Relaxed structures: Pm-3m ZrRu(110) on P-421c Pd4Se(100)

6 cells of ZrRu(110) on 3 of Pd4Se(100), with [1-11] along [001]; the film is strained by +0.7% and −1.1% in the plane and +0.2% along its normal. The learned potential PET-MAD placed the film on the substrate, for up to three pairs of terminations. DFT then relaxed up to 6 Å on each side of the interface, with the rest of the substrate held and the rest of the film rigid, and the same atoms of each slab alone.

The interface (60 Pd, 30 Ru, 15 Se and 30 Zr atoms), relaxed in r2SCAN+rVV10:
135
Lattice="0 5.6772 0 -15.7651 0 0 0 0 38.4" pbc="T T F"
Se -13.102 2.848 7.48
Se -7.847 2.848 7.48
Se -2.592 2.848 7.48
Pd -11.861 4.776 8.329
Pd -6.606 4.776 8.329
Pd -1.351 4.776 8.329
Pd -11.223 1.968 8.745
Pd -5.968 1.968 8.745
Pd -0.713 1.968 8.745
Pd -13.807 0.989 8.931
Pd -8.552 0.989 8.931
Pd -3.296 0.989 8.931
Pd -14.422 3.781 9.302
Pd -9.168 3.781 9.302
Pd -3.912 3.781 9.302
Se -15.723 0.04 10.101
Se -10.467 0.04 10.101
Se -5.213 0.04 10.101
Pd -11.975 3.745 10.845
Pd -6.72 3.745 10.845
Pd -1.465 3.745 10.845
Pd -12.428 0.883 11.384
Pd -7.173 0.883 11.384
Pd -1.918 0.883 11.384
Pd -15.078 1.99 11.528
Pd -9.823 1.99 11.528
Pd -4.568 1.99 11.528
Pd -14.56 4.79 12.053
Pd -9.305 4.79 12.053
Pd -4.05 4.79 12.053
Se -13.138 2.839 12.761
Se -7.883 2.839 12.761
Se -2.627 2.839 12.761
Pd -11.728 4.797 13.435
Pd -6.473 4.797 13.435
Pd -1.218 4.797 13.435
Pd -11.184 1.958 13.979
Pd -5.929 1.958 13.979
Pd -0.674 1.958 13.979
Pd -13.812 0.88 14.171
Pd -8.557 0.88 14.171
Pd -3.302 0.88 14.171
Pd -14.428 3.697 14.662
Pd -3.885 3.719 14.706
Pd -9.05 3.734 14.755
Se -10.518 5.676 15.273
Se -15.726 0.037 15.387
Se -5.272 0.093 15.43
Pd -12.052 3.608 15.948
Pd -1.378 3.709 15.937
Pd -6.53 3.739 16.079
Pd -12.539 0.444 16.686
Pd -1.954 0.747 16.661
Pd -7.282 0.794 16.779
Pd -10.012 1.936 16.771
Pd -15.081 1.774 17.018
Pd -4.641 1.884 17.127
Pd -14.792 4.512 17.315
Pd -4.065 4.765 17.308
Pd -9.786 4.843 17.385
Se -8.05 3.013 17.738
Se -2.448 2.848 17.799
Se -12.836 2.485 17.878
Pd -11.573 0.895 19.406
Pd -8.938 1.372 19.413
Pd -1.008 1.454 19.38
Pd -11.418 3.804 19.444
Pd -1.106 4.415 19.378
Pd -6.204 5.264 19.403
Pd -14.232 0.121 19.54
Pd -6.329 2.388 19.452
Pd -3.678 0.69 19.601
Pd -14.328 2.994 19.648
Pd -3.896 3.477 19.648
Pd -8.726 4.332 19.73
Zr -7.348 0.982 21.536
Zr -12.652 4.886 21.539
Zr -15.245 1.225 21.647
Zr -9.999 2.867 21.561
Zr -2.095 2.983 21.55
Ru -10.03 0.067 21.703
Ru -2.031 0.175 21.73
Ru -12.61 2.049 21.748
Zr -4.704 4.938 21.667
Ru -4.751 2.066 21.798
Ru -7.226 3.846 21.809
Ru -15.329 4.088 21.791
Zr -11.304 1.064 23.921
Zr -3.406 1.109 23.926
Ru -8.677 1.99 23.947
Zr -13.913 3.016 23.936
Ru -11.308 3.908 23.945
Zr -8.678 4.835 23.893
Ru -6.045 0.122 23.984
Ru -13.932 0.168 23.969
Ru -0.791 2.063 23.972
Zr -6.047 2.95 23.959
Ru -3.405 3.934 23.971
Zr -0.804 4.893 23.954
Ru -9.987 0.138 26.243
Ru -2.104 0.138 26.243
Zr -15.242 1.084 26.243
Zr -7.359 1.084 26.243
Ru -12.614 2.031 26.243
Ru -4.732 2.031 26.243
Zr -9.987 2.977 26.243
Zr -2.104 2.977 26.243
Ru -15.242 3.923 26.243
Ru -7.359 3.923 26.243
Zr -12.614 4.869 26.243
Zr -4.732 4.869 26.243
Ru -13.929 0.138 28.565
Ru -6.046 0.138 28.565
Zr -11.297 1.085 28.584
Zr -3.415 1.085 28.584
Ru -8.674 2.031 28.565
Ru -0.791 2.031 28.565
Zr -13.925 2.977 28.584
Zr -6.042 2.977 28.584
Ru -11.301 3.923 28.565
Ru -3.419 3.923 28.565
Zr -8.67 4.87 28.584
Zr -0.787 4.87 28.584
Ru -9.986 0.135 30.653
Ru -2.103 0.135 30.653
Ru -12.613 2.027 30.653
Ru -4.731 2.027 30.653
Ru -15.241 3.919 30.653
Ru -7.358 3.919 30.653
Zr -15.238 1.086 30.903
Zr -7.356 1.086 30.903
Zr -9.983 2.979 30.903
Zr -2.1 2.979 30.903
Zr -12.611 4.871 30.903
Zr -4.728 4.871 30.903

The strained slab of Pm-3m ZrRu(110) alone (30 Ru and 30 Zr atoms), relaxed in r2SCAN+rVV10:
60
Lattice="0 5.6772 0 -15.7651 0 0 0 0 22.4" pbc="T T F"
Zr -7.351 1.05 6.561
Zr -15.229 1.054 6.559
Zr -9.98 2.944 6.561
Zr -2.093 2.946 6.56
Zr -12.604 4.841 6.559
Zr -4.722 4.834 6.559
Ru -9.977 0.108 6.798
Ru -2.09 0.114 6.797
Ru -12.605 1.998 6.798
Ru -4.715 2.011 6.797
Ru -15.229 3.896 6.798
Ru -7.345 3.9 6.797
Ru -13.918 0.108 8.906
Ru -6.036 0.109 8.905
Zr -11.291 1.054 8.889
Zr -3.408 1.055 8.887
Ru -8.664 2 8.905
Ru -0.78 2.002 8.906
Zr -13.918 2.947 8.888
Zr -6.035 2.947 8.888
Ru -11.291 3.892 8.905
Ru -3.408 3.894 8.906
Zr -8.663 4.838 8.888
Zr -0.781 4.84 8.887
Ru -9.977 0.108 11.201
Ru -2.095 0.108 11.201
Zr -15.232 1.054 11.201
Zr -7.35 1.054 11.201
Ru -12.605 2 11.201
Ru -4.722 2 11.201
Zr -9.977 2.947 11.201
Zr -2.095 2.947 11.201
Ru -15.232 3.893 11.201
Ru -7.35 3.893 11.201
Zr -12.605 4.839 11.201
Zr -4.722 4.839 11.201
Ru -13.919 0.108 13.523
Ru -6.036 0.108 13.523
Zr -11.288 1.055 13.542
Zr -3.405 1.055 13.542
Ru -8.664 2 13.523
Ru -0.781 2 13.523
Zr -13.915 2.947 13.542
Zr -6.033 2.947 13.542
Ru -11.291 3.893 13.523
Ru -3.409 3.893 13.523
Zr -8.66 4.84 13.542
Zr -0.778 4.84 13.542
Ru -9.976 0.104 15.612
Ru -2.094 0.104 15.612
Ru -12.604 1.997 15.612
Ru -4.721 1.997 15.612
Ru -15.231 3.889 15.612
Ru -7.349 3.889 15.612
Zr -15.228 1.056 15.861
Zr -7.346 1.056 15.861
Zr -9.973 2.949 15.861
Zr -2.091 2.949 15.861
Zr -12.601 4.841 15.861
Zr -4.718 4.841 15.861

The interface (60 Pd, 30 Ru, 15 Se and 30 Zr atoms), relaxed in r2SCAN+rVV10:
135
Lattice="0 5.6772 0 -15.7651 0 0 0 0 38.4" pbc="T T F"
Pd -11.921 4.692 7.632
Pd -6.666 4.692 7.632
Pd -1.411 4.692 7.632
Pd -11.243 2.062 8.183
Pd -5.988 2.062 8.183
Pd -0.733 2.062 8.183
Pd -13.73 1.083 8.338
Pd -8.475 1.083 8.338
Pd -3.22 1.083 8.338
Pd -14.329 3.742 8.6
Pd -9.074 3.742 8.6
Pd -3.819 3.742 8.6
Se -15.691 5.673 9.217
Se -10.436 5.673 9.217
Se -5.181 5.673 9.217
Pd -11.993 3.767 10.145
Pd -6.738 3.767 10.145
Pd -1.483 3.767 10.145
Pd -12.359 0.884 10.674
Pd -7.104 0.884 10.674
Pd -1.849 0.884 10.674
Pd -15.051 1.993 10.788
Pd -9.796 1.993 10.788
Pd -4.541 1.993 10.788
Pd -14.58 4.824 11.299
Pd -9.325 4.824 11.299
Pd -4.07 4.824 11.299
Se -13.157 2.839 12.042
Se -7.902 2.839 12.042
Se -2.647 2.839 12.042
Pd -11.728 4.797 12.699
Pd -6.473 4.797 12.699
Pd -1.218 4.797 12.699
Pd -11.184 1.958 13.242
Pd -5.929 1.958 13.242
Pd -0.674 1.958 13.242
Pd -13.812 0.88 13.434
Pd -8.557 0.88 13.434
Pd -3.302 0.88 13.434
Pd -14.355 3.719 13.977
Pd -9.1 3.719 13.977
Pd -3.845 3.719 13.977
Se -10.511 0.013 14.637
Se -0.008 5.672 14.644
Se -5.203 0.07 14.71
Pd -11.959 3.641 15.21
Pd -6.571 3.792 15.3
Pd -1.393 3.777 15.339
Pd -7.188 1.048 15.791
Pd -1.995 0.979 15.811
Pd -12.458 0.767 15.888
Pd -15.169 1.916 16.043
Pd -9.896 2.023 16.194
Pd -4.591 2.01 16.342
Pd -9.113 4.935 16.519
Pd -14.527 4.725 16.648
Pd -3.911 4.848 16.669
Se -13.196 2.684 17.147
Se -7.87 2.94 17.199
Se -2.518 2.888 17.332
Pd -11.489 4.455 17.656
Pd -6.387 4.979 17.781
Pd -1.217 5.045 17.889
Pd -8.051 1.262 19.042
Pd -13.084 0.785 19.13
Pd -3.199 1.194 19.088
Pd -10.592 2.326 19.192
Pd -5.759 2.814 19.189
Pd -0.605 2.72 19.268
Pd -8.683 4.226 19.252
Se -15.454 0.46 19.367
Pd -3.252 4.03 19.428
Pd -13.361 3.566 19.47
Se -10.821 5.597 19.566
Se -5.509 0.432 19.669
Zr -1.639 0.581 21.329
Zr -6.887 4.292 21.349
Zr -9.324 0.656 21.527
Zr -12.084 2.403 21.487
Zr -4.161 2.568 21.484
Zr -14.815 4.397 21.463
Ru -6.761 1.538 21.605
Ru -14.72 1.656 21.573
Ru -12.112 5.163 21.638
Ru -4.206 5.41 21.637
Ru -9.479 3.359 21.694
Ru -1.609 3.51 21.705
Zr -13.43 0.578 23.793
Zr -5.527 0.595 23.825
Ru -10.788 1.512 23.848
Ru -2.899 1.539 23.827
Zr -8.147 2.505 23.827
Zr -0.288 2.473 23.797
Ru -13.435 3.42 23.823
Ru -5.519 3.447 23.81
Zr -10.788 4.366 23.816
Zr -2.886 4.399 23.845
Ru -8.129 5.32 23.828
Ru -0.283 5.343 23.823
Zr -9.47 0.593 26.116
Zr -1.588 0.593 26.116
Ru -14.725 1.539 26.116
Ru -6.843 1.539 26.116
Zr -12.098 2.485 26.116
Zr -4.215 2.485 26.116
Ru -9.47 3.431 26.116
Ru -1.588 3.431 26.116
Zr -14.725 4.377 26.116
Zr -6.843 4.377 26.116
Ru -12.098 5.324 26.116
Ru -4.215 5.324 26.116
Ru -10.785 1.539 28.439
Ru -2.902 1.539 28.439
Ru -13.412 3.431 28.439
Ru -5.53 3.431 28.439
Ru -8.157 5.324 28.439
Ru -0.275 5.324 28.439
Zr -13.408 0.593 28.458
Zr -5.526 0.593 28.458
Zr -8.153 2.486 28.458
Zr -0.271 2.486 28.458
Zr -10.781 4.378 28.458
Zr -2.898 4.378 28.458
Ru -14.724 1.535 30.527
Ru -6.842 1.535 30.527
Ru -9.469 3.428 30.527
Ru -1.587 3.428 30.527
Ru -12.097 5.32 30.527
Ru -4.214 5.32 30.527
Zr -9.466 0.595 30.777
Zr -1.584 0.595 30.777
Zr -12.094 2.487 30.777
Zr -4.211 2.487 30.777
Zr -14.721 4.379 30.777
Zr -6.839 4.379 30.777
